Relaxed structures from a DFT study of the aqueous cleavage of the Si-O bond of Si(OH)3-OSi(OH)3 (a cluster model of SiO2) by H2SO4; 3 further explicit waters, its parts already together

They can include metastable forms and fragments. Learned potentials proposed many of the starting structures.

The reactants' complex (14 H, 14 O, 1 S and 2 Si atoms, singlet), relaxed in B3LYP-D4 in a continuum of water:
31
pbc="F F F"
O 1.185 -0.573 2.982
Si 0.511 -1.379 1.723
O 1.444 -1.262 0.38
O 0.373 -2.982 1.949
O -0.932 -0.674 1.507
Si -1.801 0.575 0.925
O -3.355 0.175 1.209
O -1.417 1.976 1.638
O -1.503 0.742 -0.686
O 1.531 0.65 -2.762
S 1.679 1.748 -1.791
O 2.527 2.82 -2.258
O 0.253 2.415 -1.635
O 2.049 1.229 -0.463
O -1.81 -1.517 -2.179
O 1.213 2.212 2.045
O 0.771 -1.734 -2.094
H 2.043 -0.866 3.327
H 1.743 -0.352 0.115
H -0.192 -3.324 2.659
H -4.058 0.778 0.923
H -0.447 2.158 1.8
H -1.66 -0.039 -1.273
H 1.079 -0.815 -2.41
H -0.434 1.758 -1.284
H -2.311 -2.219 -1.73
H -2.199 -1.441 -3.067
H 1.367 1.394 2.556
H 1.593 2.016 1.163
H 1.003 -1.74 -1.11
H -0.245 -1.729 -2.158

The products' complex (14 H, 14 O, 1 S and 2 Si atoms, singlet), relaxed in B3LYP-D4 in a continuum of water:
31
pbc="F F F"
O -0.008 2.276 2.198
Si -1.466 1.55 2.161
O -2.301 2.035 3.48
O -2.396 2.011 0.878
O -1.354 -0.066 2.032
Si -1.153 -0.195 -1.786
O -1.34 -1.739 -1.27
O -2.396 0.787 -1.497
O -0.819 -0.233 -3.374
O 0.157 0.233 -0.862
S 1.381 1.248 -0.994
O 2.337 0.6 -1.882
O 1.856 1.328 0.392
O 0.841 2.491 -1.502
O 0.827 -2.765 -0.118
O 2.539 -2.161 -1.877
O 1.194 -1.037 1.765
H 0.694 1.987 1.572
H -1.882 1.969 4.351
H -2.659 2.941 0.801
H -2.056 -2.298 -1.611
H -2.456 1.239 -0.614
H -0.922 0.566 -3.913
H -0.044 -2.482 -0.525
H 2.548 -1.175 -1.901
H 0.996 -2.129 0.662
H -0.457 -0.475 1.993
H 1.559 -2.555 -0.833
H 3.443 -2.427 -1.649
H 1.712 -1.285 2.546
H 1.625 -0.242 1.38

An intermediate (14 H, 14 O, 1 S and 2 Si atoms, singlet), relaxed in B3LYP-D4 in a continuum of water:
31
pbc="F F F"
O -0.124 3.577 0.018
Si -1.51 2.703 -0.112
O -2.544 3.553 -1.05
O -2.316 2.569 1.298
O -1.203 1.265 -0.832
Si -0.254 -0.047 -0.5
O -0.556 -0.779 -2.059
O 1.41 0.103 -0.755
O -0.817 -1.384 0.292
O 0.137 0.831 1.164
S 0.171 0.542 2.665
O -0.683 1.54 3.311
O 1.588 0.698 3.076
O -0.303 -0.832 2.876
O 0.081 -3.042 -2.751
O 3.095 0.638 1.024
O -0.461 -3.974 -0.468
H 0.628 3.129 0.436
H -2.338 3.66 -1.99
H -1.814 2.24 2.077
H -0.722 -0.165 -2.788
H 1.74 -0.234 -1.603
H -0.725 -1.365 1.272
H -0.167 -2.011 -2.494
H 2.424 0.406 0.249
H -1.295 -4.469 -0.434
H 1.035 -3.097 -2.935
H 3.748 -0.083 1.089
H 2.549 0.657 1.903
H -0.106 -3.557 -1.868
H -0.665 -3.072 -0.11

An intermediate (14 H, 14 O, 1 S and 2 Si atoms, singlet), relaxed in B3LYP-D4 in a continuum of water:
31
pbc="F F F"
O 2.835 0.218 -2.81
Si 1.333 0.25 -2.203
O 0.738 -1.276 -2.274
O 0.448 1.356 -2.996
O 1.393 0.589 -0.573
Si -0.015 1.056 0.652
O 0.339 -0.382 1.436
O -1.009 0.96 -0.669
O 0.872 2.406 0.977
O -1.298 1.543 1.799
S -2.525 0.686 2.266
O -3.339 1.566 3.082
O -1.965 -0.458 2.996
O -3.207 0.256 1.026
O 3.675 0.583 0.5
O -0.201 -2.427 -0.083
O -2.698 -2.178 -0.099
H 3.303 1.045 -3.004
H 0.558 -1.695 -3.131
H -0.394 1.564 -2.549
H -0.241 -0.555 2.209
H -1.957 0.898 -0.453
H 0.503 2.975 1.669
H 3.672 1.116 1.313
H 0.094 -1.704 0.566
H 3.937 -0.309 0.784
H 2.332 0.575 -0.122
H -1.255 -2.363 -0.1
H 0.133 -2.116 -0.976
H -2.912 -1.319 0.347
H -3.148 -2.864 0.419

An intermediate (14 H, 14 O, 1 S and 2 Si atoms, singlet), relaxed in B3LYP-D4 in a continuum of water:
31
pbc="F F F"
O -0.176 -2.866 -1.548
Si 0.781 -1.992 -0.562
O 0.354 -2.219 1.026
O 2.334 -2.402 -0.835
O 0.651 -0.407 -0.763
Si 0.049 1.001 -1.34
O 1.763 1.735 -1.022
O 0.275 1.486 -2.9
O -0.565 2.03 -0.188
O -2.75 0.371 0.314
S -2.766 -0.28 -1.025
O -1.566 0.312 -1.806
O -3.958 0.061 -1.778
O -2.549 -1.724 -0.9
O 2.833 1.114 1.238
O 0.337 1.55 2.349
O -1.201 -0.488 2.217
H -1.125 -2.611 -1.467
H 0.284 -3.122 1.373
H 2.583 -3.336 -0.901
H 1.878 2.688 -1.17
H -0.482 1.322 -3.482
H 0.17 2.227 3.024
H -0.593 0.327 2.375
H 0.058 1.936 1.481
H 2.046 1.189 1.824
H 3.084 0.177 1.255
H -1.492 1.832 0.048
H -0.613 -1.201 1.806
H -1.858 -0.202 1.493
H 2.215 1.493 -0.136

An intermediate (14 H, 14 O, 1 S and 2 Si atoms, singlet), relaxed in B3LYP-D4 in a continuum of water:
31
pbc="F F F"
O -0.838 1.753 -2.069
Si -0.033 2.354 -0.8
O -0.79 3.683 -0.259
O 1.507 2.777 -1.047
O 0.031 1.142 0.385
Si -1.134 -0.237 0.812
O -2.329 -1.631 1.184
O -2.353 0.861 0.835
O -0.254 -0.674 2.12
O 0.402 -0.616 -2.659
S 0.357 -1.513 -1.509
O -0.883 -1.007 -0.653
O 0.001 -2.883 -1.853
O 1.533 -1.417 -0.653
O -1.813 -3.857 0.056
O 3.215 0.758 -0.484
O 2.009 1.084 1.919
H -0.486 0.914 -2.449
H -1.755 3.677 -0.169
H 2.215 2.089 -0.937
H -2.566 -1.781 2.115
H -3.252 0.509 0.914
H 0.576 -0.207 2.324
H 2.723 0.993 1.242
H 2.715 -0.072 -0.661
H -1.201 -3.645 -0.686
H -2.601 -4.241 -0.359
H 0.854 1.206 1.031
H 4.101 0.635 -0.856
H 2.193 1.895 2.42
H -2.141 -2.551 0.745
